Relaxed structures: P63/mmc Tb(10-11) on P63mc CdSe(10-10)

4 cells of Tb(10-11) on 3 of CdSe(10-10), with [1-210] along [0001]; the film is strained by +0.6% and −3.1% in the plane and +0.9% along its normal. The learned potential PET-MAD placed the film on the substrate, for up to three pairs of terminations. DFT then relaxed up to 6 Å on each side of the interface, with the rest of the substrate held and the rest of the film rigid, and the same atoms of each slab alone.

The interface (Cd36Se36Tb40), relaxed in r2SCAN+rVV10:
112
Lattice="0 7.0487 0 -12.9854 0 0 0 0 48" pbc="T T F"
Se -10.822 4.154 7.17
Se -6.494 4.154 7.17
Se -2.165 4.154 7.17
Cd -10.818 6.536 8.007
Cd -6.49 6.536 8.007
Cd -2.161 6.536 8.007
Cd -8.657 3.524 8.519
Cd -4.328 3.524 8.519
Cd 0 3.524 8.519
Se -8.656 0.805 8.638
Se -4.327 0.805 8.638
Se 0.001 0.805 8.638
Se -8.658 4.354 11.072
Se -4.329 4.354 11.072
Se -0.001 4.354 11.072
Cd -8.656 7.003 11.158
Cd -4.328 7.003 11.158
Cd 0.001 7.003 11.158
Se -10.821 0.87 12.35
Se -6.493 0.87 12.35
Se -2.164 0.87 12.35
Cd -10.821 3.523 12.35
Cd -6.493 3.523 12.35
Cd -2.164 3.523 12.35
Se -10.821 4.394 14.849
Se -6.493 4.394 14.849
Se -2.164 4.394 14.849
Cd -10.821 7.047 14.849
Cd -6.493 7.047 14.849
Cd -2.164 7.047 14.849
Se -8.657 0.87 16.099
Se -4.329 0.87 16.099
Se 0 0.87 16.099
Cd -8.657 3.523 16.099
Cd -4.329 3.523 16.099
Cd 0 3.523 16.099
Se -8.657 4.394 18.598
Se -4.329 4.394 18.598
Se 0 4.394 18.598
Cd -8.657 7.047 18.598
Cd -4.329 7.047 18.598
Cd 0 7.047 18.598
Se -10.821 0.87 19.847
Se -6.493 0.87 19.847
Se -2.164 0.87 19.847
Cd -10.821 3.523 19.847
Cd -6.493 3.523 19.847
Cd -2.164 3.523 19.847
Se -10.821 4.394 22.346
Se -6.493 4.394 22.346
Se -2.164 4.394 22.346
Cd -10.821 7.047 22.346
Cd -6.493 7.047 22.346
Cd -2.164 7.047 22.346
Cd -8.683 3.434 23.449
Se -8.639 0.836 23.613
Se -12.969 0.862 23.555
Se -4.303 0.91 23.596
Cd -4.314 3.589 23.603
Cd -0.004 3.654 23.904
Se -9.338 4.57 25.771
Cd -4.04 6.91 25.93
Cd -9.67 0.29 26.046
Cd -12.382 1.721 26.065
Se -3.96 4.235 26.236
Cd -1.344 3.763 26.825
Se -6.429 0.408 27.119
Cd -7.118 4.677 27.242
Se -12.932 6.306 27.188
Tb -11.361 4.096 27.729
Cd -8.69 2.299 27.82
Se -2.836 0.667 28.44
Tb -4.993 2.463 28.391
Tb -11.236 0.622 28.96
Tb -4.791 5.769 28.998
Se -9.497 5.522 29.216
Tb -1.217 5.707 29.705
Tb -1.002 2.37 29.785
Tb -7.622 0.434 29.955
Tb -7.458 3.897 30.263
Tb -3.468 0.602 31.6
Tb -3.484 4.082 31.837
Tb -10.018 2.277 31.945
Tb -10.019 5.826 31.988
Tb -0.039 0.471 32.451
Tb -6.422 2.122 32.611
Tb -0.043 4.019 32.56
Tb -6.405 5.816 32.625
Tb -8.433 0.489 34.714
Tb -1.94 2.251 34.714
Tb -8.433 4.013 34.714
Tb -1.94 5.776 34.714
Tb -4.942 0.486 35.154
Tb -11.435 2.248 35.154
Tb -4.942 4.01 35.154
Tb -11.435 5.772 35.154
Tb -0.397 0.488 37.533
Tb -6.889 2.25 37.533
Tb -0.397 4.012 37.533
Tb -6.889 5.774 37.533
Tb -9.902 0.485 37.99
Tb -3.41 2.248 37.99
Tb -9.902 4.01 37.99
Tb -3.41 5.772 37.99
Tb -5.382 0.487 40.203
Tb -11.875 2.249 40.203
Tb -5.382 4.011 40.203
Tb -11.875 5.773 40.203
Tb -1.908 0.481 40.617
Tb -8.4 2.243 40.617
Tb -1.908 4.006 40.617
Tb -8.4 5.768 40.617

The strained slab of P63/mmc Tb(10-11) alone (Tb40), relaxed in r2SCAN+rVV10:
40
Lattice="0 7.0487 0 -12.9854 0 0 0 0 25.6" pbc="T T F"
Tb -11.563 0.457 7.228
Tb -5.069 2.216 7.226
Tb -11.56 3.982 7.223
Tb -5.069 5.741 7.226
Tb -8 0.454 7.588
Tb -1.507 2.218 7.591
Tb -8 3.979 7.592
Tb -1.507 5.743 7.59
Tb -3.484 0.455 9.821
Tb -9.975 2.218 9.819
Tb -3.481 3.98 9.82
Tb -9.975 5.743 9.821
Tb -0.005 0.455 10.27
Tb -6.496 2.217 10.268
Tb -0.001 3.98 10.266
Tb -6.496 5.741 10.267
Tb -8.414 0.457 12.581
Tb -1.922 2.219 12.581
Tb -8.414 3.981 12.581
Tb -1.922 5.743 12.581
Tb -4.924 0.453 13.02
Tb -11.416 2.215 13.02
Tb -4.924 3.977 13.02
Tb -11.416 5.74 13.02
Tb -0.378 0.455 15.4
Tb -6.871 2.217 15.4
Tb -0.378 3.98 15.4
Tb -6.871 5.742 15.4
Tb -9.884 0.453 15.857
Tb -3.391 2.215 15.857
Tb -9.884 3.977 15.857
Tb -3.391 5.739 15.857
Tb -5.364 0.454 18.07
Tb -11.856 2.216 18.07
Tb -5.364 3.978 18.07
Tb -11.856 5.74 18.07
Tb -1.889 0.449 18.484
Tb -8.382 2.211 18.484
Tb -1.889 3.973 18.484
Tb -8.382 5.735 18.484
